Relaxed structures: P-3m1 CaMg2N2(0001) on F-43m InP(100)

10 cells of CaMg2N2(0001) on 6 of InP(100), with [1-100] along [001]; the film is strained by +0.2% and −3.5% in the plane and +1.3% along its normal. The learned potential PET-MAD placed the film on the substrate, for up to three pairs of terminations. DFT then relaxed up to 6 Å on each side of the interface, with the rest of the substrate held and the rest of the film rigid, and the same atoms of each slab alone.

The interface (30 Ca, 48 In, 60 Mg, 60 N and 48 P atoms), relaxed in r2SCAN+rVV10:
246
Lattice="4.162 4.162 0 -12.4861 12.4861 0 0 0 53.76" pbc="T T F"
In -0.001 0.005 6.72
In -4.163 4.167 6.72
In -8.325 8.329 6.72
P 0.001 2.387 6.927
P 0.001 5.946 6.925
P -4.161 6.549 6.927
P -4.161 10.108 6.925
P -8.323 10.711 6.927
P -8.323 14.27 6.925
In 2.082 2.08 8.48
In -2.08 6.242 8.48
In 2.078 6.243 8.481
In -6.242 10.404 8.48
In -2.084 10.405 8.481
In -6.247 14.567 8.481
P -2.088 4.161 9.968
P 2.088 4.16 9.969
P -6.25 8.323 9.968
P -2.074 8.322 9.969
P -10.412 12.485 9.968
P -6.236 12.485 9.969
In 0 0 11.432
In -4.162 4.162 11.432
In 0 4.162 11.432
In -8.324 8.324 11.432
In -4.162 8.324 11.432
In -8.324 12.486 11.432
P 0 2.081 12.903
P -4.162 6.243 12.903
P 0 6.243 12.903
P -8.324 10.405 12.903
P -4.162 10.405 12.903
P -8.324 14.567 12.903
In -2.081 2.081 14.375
In 2.081 2.081 14.375
In -6.243 6.243 14.375
In -2.081 6.243 14.375
In -10.405 10.405 14.375
In -6.243 10.405 14.375
P -2.081 4.162 15.847
P 2.081 4.162 15.847
P -6.243 8.324 15.847
P -2.081 8.324 15.847
P -10.405 12.486 15.847
P -6.243 12.486 15.847
In 0 0 17.318
In -4.162 4.162 17.318
In 0 4.162 17.318
In -8.324 8.324 17.318
In -4.162 8.324 17.318
In -8.324 12.486 17.318
P 0 2.081 18.79
P -4.162 6.243 18.79
P 0 6.243 18.79
P -8.324 10.405 18.79
P -4.162 10.405 18.79
P -8.324 14.567 18.79
In -2.081 2.081 20.261
In 2.081 2.081 20.261
In -6.243 6.243 20.261
In -2.081 6.243 20.261
In -10.405 10.405 20.261
In -6.243 10.405 20.261
P -2.081 4.162 21.732
P 2.081 4.162 21.732
P -6.243 8.324 21.732
P -2.081 8.324 21.732
P -10.405 12.486 21.732
P -6.243 12.486 21.732
In 0 0 23.204
In -4.162 4.162 23.204
In 0 4.162 23.204
In -8.324 8.324 23.204
In -4.162 8.324 23.204
In -8.324 12.486 23.204
P 0.034 6.218 24.628
P -4.208 6.264 24.627
P 0.003 2.088 24.679
P -8.299 10.407 24.683
P -4.148 10.389 24.68
P -8.364 14.569 24.707
In -2.096 6.231 25.992
In -10.398 10.444 26.134
In -2.065 2.077 26.152
In 2.03 2.13 26.23
In -6.244 6.252 26.167
In -6.214 10.362 26.182
P -2.556 4.178 27.529
P -1.598 8.253 27.523
P -5.93 12.477 27.613
P -10.669 12.481 27.724
P 2.132 4.23 27.775
P -6.298 8.294 27.76
In -0.303 4.678 28.34
In -3.882 8.017 28.36
In -8.276 12.634 28.358
Mg -1.31 7.317 30.11
Mg -2.316 3.824 30.244
Mg -7.17 8.881 30.3
Mg -9.866 11.313 30.349
Mg -6.156 12.207 30.286
Mg 0.364 1.344 30.365
Mg 1.473 4.653 30.378
N -0.654 5.269 30.449
Mg -4.875 6.244 30.421
Mg -8.899 14.842 30.398
N -3.418 7.774 30.532
Mg -3.936 9.888 30.486
N -8.269 12.786 30.548
N -1.566 2.003 31.114
N -9.108 9.485 31.126
N -5.815 10.3 31.139
N 1.725 2.747 31.177
N -4.169 4.426 31.161
N -6.657 6.932 31.208
N -11.648 11.929 31.22
Ca -0.201 3.29 32.562
Ca -2.806 5.79 32.633
Ca 0.618 6.662 32.558
Ca -5.353 8.362 32.641
Ca -7.724 10.816 32.558
Ca -6.88 14.169 32.645
Ca 3.114 4.152 32.707
Ca -1.928 9.151 32.687
Ca -4.437 11.712 32.667
Ca -10.295 13.337 32.669
N -2.235 3.88 34.201
N -4.72 6.336 34.227
N -1.422 7.173 34.212
N 0.277 1.366 34.288
N 1.098 4.704 34.254
N -7.212 8.855 34.278
N -3.891 9.664 34.273
N -9.714 11.358 34.251
N -6.389 12.196 34.264
N -8.884 14.672 34.285
Mg -1.654 1.952 34.806
Mg 1.671 2.774 34.838
Mg -4.156 4.405 34.808
Mg -0.817 5.26 34.804
Mg -6.656 6.924 34.825
Mg -3.339 7.75 34.832
Mg -9.136 9.444 34.829
Mg -5.82 10.27 34.83
Mg -11.636 11.916 34.843
Mg -8.31 12.751 34.833
Mg 0.26 1.353 36.546
Mg -2.237 3.85 36.546
Mg 1.093 4.682 36.546
Mg -4.734 6.347 36.546
Mg -1.405 7.179 36.546
Mg -7.231 8.844 36.546
Mg -3.902 9.677 36.546
Mg -9.729 11.341 36.546
Mg -6.399 12.174 36.546
Mg -8.896 14.671 36.546
N -1.663 1.927 37.115
N 1.667 2.76 37.115
N -4.16 4.425 37.115
N -0.83 5.257 37.115
N -6.657 6.922 37.115
N -3.328 7.754 37.115
N -9.154 9.419 37.115
N -5.825 10.252 37.115
N -11.652 11.916 37.115
N -8.322 12.749 37.115
Ca -0.284 3.305 38.746
Ca 3.045 4.137 38.746
Ca -2.781 5.802 38.746
Ca 0.548 6.634 38.746
Ca -5.279 8.299 38.746
Ca -1.949 9.132 38.746
Ca -7.776 10.796 38.746
Ca -4.446 11.629 38.746
Ca -10.273 13.294 38.746
Ca -6.943 14.126 38.746
N 0.26 1.353 40.379
N -2.237 3.85 40.379
N 1.093 4.683 40.379
N -4.734 6.347 40.379
N -1.404 7.18 40.379
N -7.231 8.845 40.379
N -3.902 9.677 40.379
N -9.729 11.342 40.379
N -6.399 12.174 40.379
N -8.896 14.671 40.379
Mg -1.662 1.927 40.946
Mg 1.668 2.76 40.946
Mg -4.159 4.425 40.946
Mg -0.83 5.257 40.946
Mg -6.656 6.922 40.946
Mg -3.327 7.754 40.946
Mg -9.154 9.419 40.946
Mg -5.824 10.252 40.946
Mg -11.651 11.916 40.946
Mg -8.321 12.749 40.946
Mg 0.251 1.341 42.66
Mg -2.246 3.838 42.66
Mg 1.083 4.671 42.66
Mg -4.743 6.335 42.66
Mg -1.414 7.168 42.66
Mg -7.241 8.833 42.66
Mg -3.911 9.665 42.66
Mg -9.738 11.33 42.66
Mg -6.408 12.162 42.66
Mg -8.905 14.659 42.66
N -1.672 1.915 43.212
N 1.658 2.748 43.212
N -4.169 4.413 43.212
N -0.839 5.245 43.212
N -6.666 6.91 43.212
N -3.337 7.742 43.212
N -9.164 9.407 43.212
N -5.834 10.24 43.212
N -11.661 11.904 43.212
N -8.331 12.737 43.212
Ca -0.307 3.276 44.855
Ca 3.023 4.109 44.855
Ca -2.804 5.773 44.855
Ca 0.526 6.606 44.855
Ca -5.301 8.271 44.855
Ca -1.971 9.103 44.855
Ca -7.798 10.768 44.855
Ca -4.469 11.6 44.855
Ca -10.296 13.265 44.855
Ca -6.966 14.098 44.855
N 0.226 1.312 46.467
N -2.271 3.81 46.467
N 1.058 4.642 46.467
N -4.769 6.307 46.467
N -1.439 7.139 46.467
N -7.266 8.804 46.467
N -3.936 9.636 46.467
N -9.763 11.301 46.467
N -6.433 12.134 46.467
N -8.931 14.631 46.467
Mg -1.704 1.88 47.076
Mg 1.626 2.713 47.076
Mg -4.201 4.378 47.076
Mg -0.871 5.21 47.076
Mg -6.698 6.875 47.076
Mg -3.369 7.707 47.076
Mg -9.195 9.372 47.076
Mg -5.866 10.205 47.076
Mg -11.693 11.869 47.076
Mg -8.363 12.702 47.076

The strained slab of P-3m1 CaMg2N2(0001) alone (30 Ca, 60 Mg and 60 N atoms), relaxed in r2SCAN+rVV10:
150
Lattice="4.162 4.162 0 -12.4861 12.4861 0 0 0 30.24" pbc="T T F"
Mg 0.299 1.386 6.79
Mg -2.198 3.884 6.79
Mg 1.131 4.716 6.79
Mg -4.696 6.381 6.79
Mg -1.366 7.213 6.79
Mg -7.193 8.878 6.79
Mg -3.863 9.71 6.79
Mg -9.69 11.375 6.79
Mg -6.36 12.208 6.79
Mg -8.858 14.705 6.79
N -1.632 1.953 7.408
N 1.698 2.785 7.408
N -4.129 4.45 7.408
N -0.799 5.283 7.408
N -6.626 6.947 7.408
N -3.297 7.78 7.408
N -9.123 9.445 7.408
N -5.794 10.277 7.408
N -11.621 11.942 7.408
N -8.291 12.774 7.408
Ca -0.263 3.322 9.006
Ca 3.067 4.154 9.006
Ca -2.76 5.819 9.006
Ca 0.569 6.652 9.006
Ca -5.257 8.316 9.006
Ca -1.928 9.149 9.006
Ca -7.755 10.813 9.006
Ca -4.425 11.646 9.006
Ca -10.252 13.311 9.006
Ca -6.922 14.143 9.006
N 0.266 1.354 10.633
N -2.231 3.851 10.633
N 1.099 4.683 10.633
N -4.728 6.348 10.633
N -1.398 7.18 10.633
N -7.225 8.845 10.633
N -3.896 9.678 10.633
N -9.723 11.342 10.633
N -6.393 12.175 10.633
N -8.89 14.672 10.633
Mg -1.658 1.926 11.201
Mg 1.671 2.759 11.201
Mg -4.155 4.423 11.201
Mg -0.826 5.256 11.201
Mg -6.652 6.921 11.201
Mg -3.323 7.753 11.201
Mg -9.15 9.418 11.201
Mg -5.82 10.25 11.201
Mg -11.647 11.915 11.201
Mg -8.317 12.748 11.201
Mg 0.258 1.345 12.919
Mg -2.24 3.842 12.919
Mg 1.09 4.674 12.919
Mg -4.737 6.339 12.919
Mg -1.407 7.171 12.919
Mg -7.234 8.836 12.919
Mg -3.905 9.669 12.919
Mg -9.731 11.333 12.919
Mg -6.402 12.166 12.919
Mg -8.899 14.663 12.919
N -1.665 1.919 13.488
N 1.664 2.752 13.488
N -4.163 4.417 13.488
N -0.833 5.249 13.488
N -6.66 6.914 13.488
N -3.33 7.746 13.488
N -9.157 9.411 13.488
N -5.827 10.243 13.488
N -11.654 11.908 13.488
N -8.325 12.741 13.488
Ca -0.287 3.297 15.119
Ca 3.043 4.129 15.119
Ca -2.784 5.794 15.119
Ca 0.545 6.626 15.119
Ca -5.281 8.291 15.119
Ca -1.952 9.123 15.119
Ca -7.779 10.788 15.119
Ca -4.449 11.621 15.119
Ca -10.276 13.285 15.119
Ca -6.946 14.118 15.119
N 0.258 1.345 16.752
N -2.24 3.842 16.752
N 1.09 4.674 16.752
N -4.737 6.339 16.752
N -1.407 7.172 16.752
N -7.234 8.836 16.752
N -3.904 9.669 16.752
N -9.731 11.334 16.752
N -6.402 12.166 16.752
N -8.899 14.663 16.752
Mg -1.665 1.919 17.319
Mg 1.665 2.752 17.319
Mg -4.162 4.417 17.319
Mg -0.832 5.249 17.319
Mg -6.659 6.914 17.319
Mg -3.329 7.746 17.319
Mg -9.156 9.411 17.319
Mg -5.827 10.243 17.319
Mg -11.653 11.908 17.319
Mg -8.324 12.741 17.319
Mg 0.248 1.333 19.033
Mg -2.249 3.83 19.033
Mg 1.081 4.663 19.033
Mg -4.746 6.327 19.033
Mg -1.416 7.16 19.033
Mg -7.243 8.825 19.033
Mg -3.914 9.657 19.033
Mg -9.74 11.322 19.033
Mg -6.411 12.154 19.033
Mg -8.908 14.651 19.033
N -1.675 1.907 19.585
N 1.655 2.74 19.585
N -4.172 4.405 19.585
N -0.842 5.237 19.585
N -6.669 6.902 19.585
N -3.339 7.734 19.585
N -9.166 9.399 19.585
N -5.837 10.232 19.585
N -11.663 11.896 19.585
N -8.334 12.729 19.585
Ca -0.309 3.268 21.228
Ca 3.02 4.101 21.228
Ca -2.807 5.765 21.228
Ca 0.523 6.598 21.228
Ca -5.304 8.262 21.228
Ca -1.974 9.095 21.228
Ca -7.801 10.76 21.228
Ca -4.471 11.592 21.228
Ca -10.298 13.257 21.228
Ca -6.969 14.089 21.228
N 0.223 1.304 22.84
N -2.274 3.802 22.84
N 1.056 4.634 22.84
N -4.771 6.299 22.84
N -1.442 7.131 22.84
N -7.269 8.796 22.84
N -3.939 9.628 22.84
N -9.766 11.293 22.84
N -6.436 12.126 22.84
N -8.933 14.623 22.84
Mg -1.706 1.872 23.449
Mg 1.623 2.705 23.449
Mg -4.204 4.37 23.449
Mg -0.874 5.202 23.449
Mg -6.701 6.867 23.449
Mg -3.371 7.699 23.449
Mg -9.198 9.364 23.449
Mg -5.869 10.197 23.449
Mg -11.695 11.861 23.449
Mg -8.366 12.694 23.449

The interface (30 Ca, 48 In, 60 Mg, 60 N and 48 P atoms), relaxed in r2SCAN+rVV10:
246
Lattice="4.162 4.162 0 -12.4861 12.4861 0 0 0 56" pbc="T T F"
P 0.004 6.188 6.788
P -4.158 10.35 6.788
P -8.32 14.512 6.788
In -1.606 6.25 8.61
In 1.602 6.253 8.62
In -5.768 10.412 8.61
In -2.56 10.415 8.62
In -9.93 14.574 8.61
In -6.722 14.577 8.62
P -2.086 4.17 10.021
P 2.081 4.167 10.018
P -6.248 8.332 10.021
P -2.081 8.329 10.018
P -10.41 12.494 10.021
P -6.243 12.491 10.018
In -0.003 0.025 11.517
In -0.002 4.137 11.512
In -4.165 4.187 11.517
In -8.328 8.349 11.517
In -4.164 8.3 11.512
In -8.326 12.461 11.512
P 0 2.081 12.981
P -4.162 6.243 12.981
P 0 6.243 12.981
P -8.324 10.405 12.981
P -4.162 10.405 12.981
P -8.324 14.567 12.981
In -2.081 2.081 14.453
In 2.081 2.081 14.453
In -6.243 6.243 14.453
In -2.081 6.243 14.453
In -10.405 10.405 14.453
In -6.243 10.405 14.453
P -2.081 4.162 15.924
P 2.081 4.162 15.924
P -6.243 8.324 15.924
P -2.081 8.324 15.924
P -10.405 12.486 15.924
P -6.243 12.486 15.924
In 0 0 17.396
In -4.162 4.162 17.396
In 0 4.162 17.396
In -8.324 8.324 17.396
In -4.162 8.324 17.396
In -8.324 12.486 17.396
P 0 2.081 18.867
P -4.162 6.243 18.867
P 0 6.243 18.867
P -8.324 10.405 18.867
P -4.162 10.405 18.867
P -8.324 14.567 18.867
In -2.081 2.081 20.339
In 2.081 2.081 20.339
In -6.243 6.243 20.339
In -2.081 6.243 20.339
In -10.405 10.405 20.339
In -6.243 10.405 20.339
P -2.081 4.162 21.81
P 2.081 4.162 21.81
P -6.243 8.324 21.81
P -2.081 8.324 21.81
P -10.405 12.486 21.81
P -6.243 12.486 21.81
In 0 0 23.282
In -4.162 4.162 23.282
In 0 4.162 23.282
In -8.324 8.324 23.282
In -4.162 8.324 23.282
In -8.324 12.486 23.282
P 0 2.081 24.753
P -4.162 6.243 24.753
P 0 6.243 24.753
P -8.324 10.405 24.753
P -4.162 10.405 24.753
P -8.324 14.567 24.753
In 2.058 6.215 26.226
In -6.253 6.339 26.244
In -2.064 6.294 26.22
In -10.402 14.463 26.206
In -10.357 10.363 26.251
In -6.281 10.47 26.262
P 2.152 4.091 27.649
P -2.053 4.181 27.721
P -6.302 8.417 27.736
P -2.163 8.372 27.703
P -10.329 12.42 27.718
P -6.212 12.509 27.801
In 0.094 3.36 28.86
In -4.203 4.871 28.868
In -8.26 16.095 29.16
In -4.238 8.859 29.254
In -8.3 12.98 29.259
In -4.139 12.245 29.393
P -4.655 6.612 30.534
P 0.01 1.612 30.558
P -7.609 10.692 30.922
Mg -5.484 10.074 32.334
Mg -6.537 6.823 32.439
Mg -8.447 12.927 32.398
Mg -5.161 13.359 32.357
Mg -1.656 1.879 32.474
Mg 1.578 2.674 32.486
Mg -4.167 4.457 32.526
Mg -3.291 7.636 32.537
Mg -11.707 11.934 32.486
Mg -0.84 5.209 32.622
N -7.799 10.777 32.593
N 0.564 6.639 33.16
N -4.405 11.599 33.187
N -6.932 14.087 33.179
N 3.022 4.071 33.285
N -5.246 8.274 33.305
N -1.937 9.078 33.3
N -10.272 13.241 33.3
N -0.293 3.308 33.375
N -2.732 5.756 33.372
Ca -7.154 8.728 34.724
Ca 0.245 1.341 34.792
Ca -2.226 3.811 34.789
Ca 1.133 4.649 34.777
Ca -4.7 6.312 34.811
Ca -1.376 7.171 34.798
Ca -3.846 9.628 34.766
Ca -9.817 11.348 34.757
Ca -6.346 12.167 34.76
Ca -8.925 14.659 34.769
N -6.691 6.857 36.435
N -9.197 9.334 36.359
N -5.873 10.184 36.391
N -11.675 11.826 36.435
N -8.352 12.648 36.391
N -1.693 1.844 36.465
N 1.64 2.675 36.462
N -4.194 4.347 36.471
N -0.858 5.184 36.471
N -3.361 7.683 36.467
Mg -0.283 3.262 36.988
Mg 3.046 4.083 36.995
Mg -2.779 5.757 36.993
Mg 0.548 6.585 37.005
Mg -5.283 8.263 36.981
Mg -1.955 9.089 36.998
Mg -7.792 10.733 36.951
Mg -4.453 11.577 36.965
Mg -10.275 13.241 36.982
Mg -6.958 14.065 36.969
Mg -1.704 1.839 38.713
Mg 1.625 2.672 38.713
Mg -4.202 4.336 38.713
Mg -0.872 5.169 38.713
Mg -6.699 6.834 38.713
Mg -3.369 7.666 38.713
Mg -9.196 9.331 38.713
Mg -5.866 10.163 38.713
Mg -11.693 11.828 38.713
Mg -8.364 12.661 38.713
N -0.298 3.246 39.282
N 3.032 4.079 39.282
N -2.795 5.744 39.282
N 0.535 6.576 39.282
N -5.292 8.241 39.282
N -1.962 9.073 39.282
N -7.789 10.738 39.282
N -4.46 11.57 39.282
N -10.287 13.235 39.282
N -6.957 14.068 39.282
Ca 0.248 1.294 40.913
Ca -2.249 3.791 40.913
Ca 1.081 4.624 40.913
Ca -4.746 6.288 40.913
Ca -1.416 7.121 40.913
Ca -7.243 8.786 40.913
Ca -3.914 9.618 40.913
Ca -9.74 11.283 40.913
Ca -6.411 12.115 40.913
Ca -8.908 14.612 40.913
N -1.704 1.839 42.545
N 1.625 2.672 42.545
N -4.201 4.337 42.545
N -0.872 5.169 42.545
N -6.699 6.834 42.545
N -3.369 7.666 42.545
N -9.196 9.331 42.545
N -5.866 10.164 42.545
N -11.693 11.828 42.545
N -8.363 12.661 42.545
Mg -0.297 3.246 43.113
Mg 3.033 4.079 43.113
Mg -2.794 5.744 43.113
Mg 0.536 6.576 43.113
Mg -5.291 8.241 43.113
Mg -1.962 9.073 43.113
Mg -7.788 10.738 43.113
Mg -4.459 11.57 43.113
Mg -10.286 13.235 43.113
Mg -6.956 14.068 43.113
Mg -1.714 1.827 44.827
Mg 1.616 2.66 44.827
Mg -4.211 4.325 44.827
Mg -0.881 5.157 44.827
Mg -6.708 6.822 44.827
Mg -3.378 7.654 44.827
Mg -9.205 9.319 44.827
Mg -5.875 10.152 44.827
Mg -11.702 11.816 44.827
Mg -8.373 12.649 44.827
N -0.307 3.234 45.379
N 3.023 4.067 45.379
N -2.804 5.732 45.379
N 0.526 6.564 45.379
N -5.301 8.229 45.379
N -1.972 9.061 45.379
N -7.798 10.726 45.379
N -4.469 11.559 45.379
N -10.296 13.223 45.379
N -6.966 14.056 45.379
Ca 0.226 1.266 47.022
Ca -2.271 3.763 47.022
Ca 1.058 4.595 47.022
Ca -4.768 6.26 47.022
Ca -1.439 7.092 47.022
Ca -7.266 8.757 47.022
Ca -3.936 9.589 47.022
Ca -9.763 11.254 47.022
Ca -6.433 12.087 47.022
Ca -8.93 14.584 47.022
N -1.739 1.799 48.633
N 1.591 2.631 48.633
N -4.236 4.296 48.633
N -0.906 5.129 48.633
N -6.733 6.793 48.633
N -3.403 7.626 48.633
N -9.23 9.29 48.633
N -5.901 10.123 48.633
N -11.727 11.788 48.633
N -8.398 12.62 48.633
Mg -0.339 3.2 49.242
Mg 2.991 4.032 49.242
Mg -2.836 5.697 49.242
Mg 0.494 6.529 49.242
Mg -5.333 8.194 49.242
Mg -2.004 9.026 49.242
Mg -7.83 10.691 49.242
Mg -4.501 11.524 49.242
Mg -10.328 13.188 49.242
Mg -6.998 14.021 49.242
